Relaxed structures from a DFT study of these cases:
- the reaction GaCl* + F* + HCl(g) → GaCl2* + HF(g) at a top Ga atom (originally bonded to 3 N and 3 F) on GaN(0001), with three F for every four top Ga atoms
- the reaction GaCl* + F* + SiCl4(g) → GaCl2* + SiFCl3(g) at a top Ga atom (originally bonded to 3 N and 3 F) on GaN(0001), with three F for every four top Ga atoms
- a top Ga atom (originally bonded to 3 N and 3 F) carrying 1 Cl (the surface has 1 F fewer) on GaN(0001), with three F for every four top Ga atoms
- a top Ga atom (originally bonded to 3 N and 3 F) carrying 2 Cl (the surface has 2 F fewer) on GaN(0001), with three F for every four top Ga atoms

They can include metastable forms and reference structures, such as a clean host or a free molecule. Learned potentials proposed many of the starting structures, and made any amorphous part.

A slab (Cl2F10Ga64H12N64), relaxed in r2SCAN+rVV10 with the first 76 atoms held:
152
Lattice="12.7081 0 0 -6.3541 11.0056 0 0 0 30" pbc="T T F"
H 1.577 0.924 6
H 4.777 0.924 6
H 7.931 0.924 6
H 11.131 0.924 6
H 0 3.655 6
H 6.354 3.655 6
H -1.6 6.427 6
H 1.6 6.427 6
H 4.754 6.427 6
H 7.954 6.427 6
H -3.177 9.158 6
H 3.177 9.158 6
N 1.592 0.915 7.02
N 4.763 0.915 7.02
N 7.946 0.915 7.02
N 11.117 0.915 7.02
N 0 3.672 7.02
N 3.177 3.668 6.953
N 6.354 3.672 7.02
N 9.531 3.668 6.953
N -1.585 6.418 7.02
N 1.586 6.418 7.02
N 4.769 6.418 7.02
N 7.94 6.418 7.02
N -3.177 9.175 7.02
N 0 9.171 6.953
N 3.177 9.175 7.02
N 6.354 9.171 6.953
Ga 0 1.834 7.64
Ga 6.354 1.834 7.64
Ga 3.177 1.913 7.603
Ga 9.531 1.913 7.603
Ga -1.657 4.546 7.603
Ga 1.657 4.546 7.603
Ga 4.697 4.546 7.603
Ga 8.011 4.546 7.603
Ga -3.177 7.337 7.64
Ga 3.177 7.337 7.64
Ga 0 7.416 7.603
Ga 6.354 7.416 7.603
Ga -4.834 10.049 7.603
Ga -1.52 10.049 7.603
Ga 1.52 10.049 7.603
Ga 4.834 10.049 7.603
N 0 1.834 9.559
N 3.177 1.834 9.559
N 6.354 1.834 9.559
N 9.531 1.834 9.559
N -1.589 4.586 9.559
N 1.589 4.586 9.559
N 4.766 4.586 9.559
N 7.943 4.586 9.559
N -3.177 7.337 9.559
N 0 7.337 9.559
N 3.177 7.337 9.559
N 6.354 7.337 9.559
N -4.766 10.088 9.559
N -1.589 10.088 9.559
N 1.589 10.088 9.559
N 4.766 10.088 9.559
Ga 1.589 0.917 10.197
Ga 4.766 0.917 10.197
Ga 7.943 0.917 10.197
Ga 11.12 0.917 10.197
Ga 0 3.668 10.197
Ga 3.177 3.668 10.197
Ga 6.354 3.668 10.197
Ga 9.531 3.668 10.197
Ga -1.589 6.42 10.197
Ga 1.588 6.42 10.197
Ga 4.765 6.42 10.197
Ga 7.943 6.42 10.197
Ga -3.177 9.171 10.197
Ga 0 9.171 10.197
Ga 3.177 9.171 10.197
Ga 6.354 9.171 10.197
N 7.928 0.936 12.109
N 11.097 0.901 12.131
N -0.01 3.636 12.119
N 6.345 3.695 12.143
N 9.522 3.681 12.139
N -1.58 6.408 12.143
N 1.594 6.415 12.11
N 4.764 6.435 12.149
N -3.163 9.153 12.15
N 0.008 9.181 12.115
N 3.175 9.155 12.121
N 6.359 9.181 12.136
N 1.598 0.924 12.177
N 4.749 0.926 12.169
N 3.19 3.648 12.169
N 7.965 6.43 12.156
Ga 1.577 4.577 12.732
Ga 0.019 7.346 12.742
Ga 1.603 10.107 12.727
Ga -0.031 1.807 12.787
Ga 9.512 1.844 12.763
Ga 6.355 1.857 12.765
Ga -1.579 4.562 12.776
Ga 4.757 4.611 12.818
Ga 7.938 4.596 12.812
Ga -3.148 7.325 12.833
Ga 3.157 7.334 12.801
Ga 6.368 7.351 12.79
Ga -4.755 10.078 12.794
Ga -1.572 10.08 12.781
Ga 4.752 10.066 12.78
Ga 3.174 1.833 12.891
N 1.534 4.572 14.617
N 1.628 10.142 14.63
N -0.111 1.773 14.724
N 6.373 1.89 14.684
N 9.477 1.853 14.687
N -1.559 4.531 14.729
N 3.113 7.328 14.737
N 0.043 7.379 14.656
N 6.389 7.373 14.726
N 4.713 10.035 14.722
N -4.731 10.057 14.724
N -1.53 10.057 14.724
N 7.935 4.601 14.773
N 4.742 4.655 14.787
N -3.08 7.297 14.831
N 3.184 1.824 15.022
Ga 10.999 0.848 15.333
Ga 0.05 3.612 15.347
Ga 9.529 3.665 15.35
Ga -1.426 6.351 15.288
Ga 0.127 9.188 15.307
Ga 4.902 0.864 15.377
Ga 7.909 0.897 15.357
Ga 6.326 3.7 15.371
Ga 3.092 3.798 15.431
Ga 1.547 6.351 15.437
Ga 7.964 6.437 15.396
Ga 4.743 6.525 15.367
Ga 3.092 9.14 15.424
Ga -3.13 9.17 15.368
Ga 6.33 9.23 15.389
Ga 1.447 0.878 15.465
F 6.27 0.208 16.649
F 1.121 2.915 16.741
F 2.848 5.3 16.701
F -0.082 5.805 16.657
F 1.445 8.522 16.655
F -6.1 10.927 16.706
F 5.974 3.394 17.083
F 9.795 3.551 17.093
F 7.86 6.55 17.149
F -3.046 9.562 17.096
Cl 9.557 0.244 17.183
Cl 4.848 8.017 17.217

A slab (Cl2F10Ga64H12N64), relaxed in r2SCAN+rVV10 with the first 76 atoms held:
152
Lattice="12.7081 0 0 -6.3541 11.0056 0 0 0 30" pbc="T T F"
H 1.577 0.924 6
H 4.777 0.924 6
H 7.931 0.924 6
H 11.131 0.924 6
H 0 3.655 6
H 6.354 3.655 6
H -1.6 6.427 6
H 1.6 6.427 6
H 4.754 6.427 6
H 7.954 6.427 6
H -3.177 9.158 6
H 3.177 9.158 6
N 1.592 0.915 7.02
N 4.763 0.915 7.02
N 7.946 0.915 7.02
N 11.117 0.915 7.02
N 0 3.672 7.02
N 3.177 3.668 6.953
N 6.354 3.672 7.02
N 9.531 3.668 6.953
N -1.585 6.418 7.02
N 1.586 6.418 7.02
N 4.769 6.418 7.02
N 7.94 6.418 7.02
N -3.177 9.175 7.02
N 0 9.171 6.953
N 3.177 9.175 7.02
N 6.354 9.171 6.953
Ga 0 1.834 7.64
Ga 6.354 1.834 7.64
Ga 3.177 1.913 7.603
Ga 9.531 1.913 7.603
Ga -1.657 4.546 7.603
Ga 1.657 4.546 7.603
Ga 4.697 4.546 7.603
Ga 8.011 4.546 7.603
Ga -3.177 7.337 7.64
Ga 3.177 7.337 7.64
Ga 0 7.416 7.603
Ga 6.354 7.416 7.603
Ga -4.834 10.049 7.603
Ga -1.52 10.049 7.603
Ga 1.52 10.049 7.603
Ga 4.834 10.049 7.603
N 0 1.834 9.559
N 3.177 1.834 9.559
N 6.354 1.834 9.559
N 9.531 1.834 9.559
N -1.589 4.586 9.559
N 1.589 4.586 9.559
N 4.766 4.586 9.559
N 7.943 4.586 9.559
N -3.177 7.337 9.559
N 0 7.337 9.559
N 3.177 7.337 9.559
N 6.354 7.337 9.559
N -4.766 10.088 9.559
N -1.589 10.088 9.559
N 1.589 10.088 9.559
N 4.766 10.088 9.559
Ga 1.589 0.917 10.197
Ga 4.766 0.917 10.197
Ga 7.943 0.917 10.197
Ga 11.12 0.917 10.197
Ga 0 3.668 10.197
Ga 3.177 3.668 10.197
Ga 6.354 3.668 10.197
Ga 9.531 3.668 10.197
Ga -1.589 6.42 10.197
Ga 1.588 6.42 10.197
Ga 4.765 6.42 10.197
Ga 7.943 6.42 10.197
Ga -3.177 9.171 10.197
Ga 0 9.171 10.197
Ga 3.177 9.171 10.197
Ga 6.354 9.171 10.197
N 7.935 0.925 12.12
N 11.101 0.907 12.121
N 9.518 3.643 12.148
N -0.004 3.661 12.107
N 6.344 3.702 12.133
N -1.589 6.408 12.138
N 1.604 6.428 12.117
N 4.756 6.443 12.145
N 7.978 6.411 12.149
N -0.009 9.173 12.122
N 3.173 9.162 12.119
N 6.383 9.173 12.132
N 1.598 0.925 12.181
N 4.744 0.921 12.163
N 3.187 3.654 12.165
N -3.177 9.167 12.176
Ga 6.35 1.86 12.729
Ga 1.58 4.593 12.74
Ga 0.014 7.333 12.746
Ga 1.588 10.089 12.735
Ga 4.771 10.07 12.738
Ga -0.031 1.833 12.765
Ga 9.523 1.81 12.815
Ga -1.593 4.557 12.758
Ga 4.755 4.617 12.805
Ga 7.947 4.577 12.812
Ga -3.151 7.331 12.835
Ga 6.379 7.332 12.757
Ga 3.161 7.353 12.825
Ga -4.764 10.097 12.846
Ga -1.578 10.084 12.803
Ga 3.174 1.841 12.887
N 6.366 1.905 14.626
N 1.55 4.608 14.631
N 4.781 10.025 14.639
N 1.583 10.09 14.644
N -0.124 1.854 14.662
N -1.601 4.521 14.691
N 0.028 7.343 14.658
N 6.417 7.319 14.677
N 9.496 1.768 14.789
N 7.95 4.561 14.779
N 4.745 4.672 14.768
N -3.09 7.314 14.83
N 3.134 7.389 14.787
N -4.773 10.107 14.841
N -1.543 10.078 14.77
N 3.194 1.846 14.989
Ga 7.86 0.865 15.32
Ga 0.038 3.67 15.337
Ga 6.316 3.695 15.348
Ga -1.454 6.325 15.275
Ga 0.075 9.145 15.337
Ga 6.316 9.141 15.342
Ga 11.095 0.786 15.403
Ga 4.906 0.91 15.352
Ga 9.539 3.614 15.369
Ga 3.107 3.809 15.424
Ga 7.982 6.402 15.382
Ga 4.759 6.531 15.351
Ga -3.149 9.184 15.418
Ga 3.163 9.259 15.397
Ga 1.399 1.002 15.479
Ga 1.566 6.382 15.472
F 6.417 0.378 16.649
F -0.159 5.598 16.618
F -0.116 0.279 16.686
F 1.205 2.808 16.678
F 2.882 5.289 16.716
F 3.321 10.787 16.653
F 5.842 3.335 17.027
F 9.888 3.473 17.099
F 7.889 6.443 17.139
Cl 5.09 8.079 17.199
Cl 1.198 8.373 17.231
F -3.018 9.441 17.163
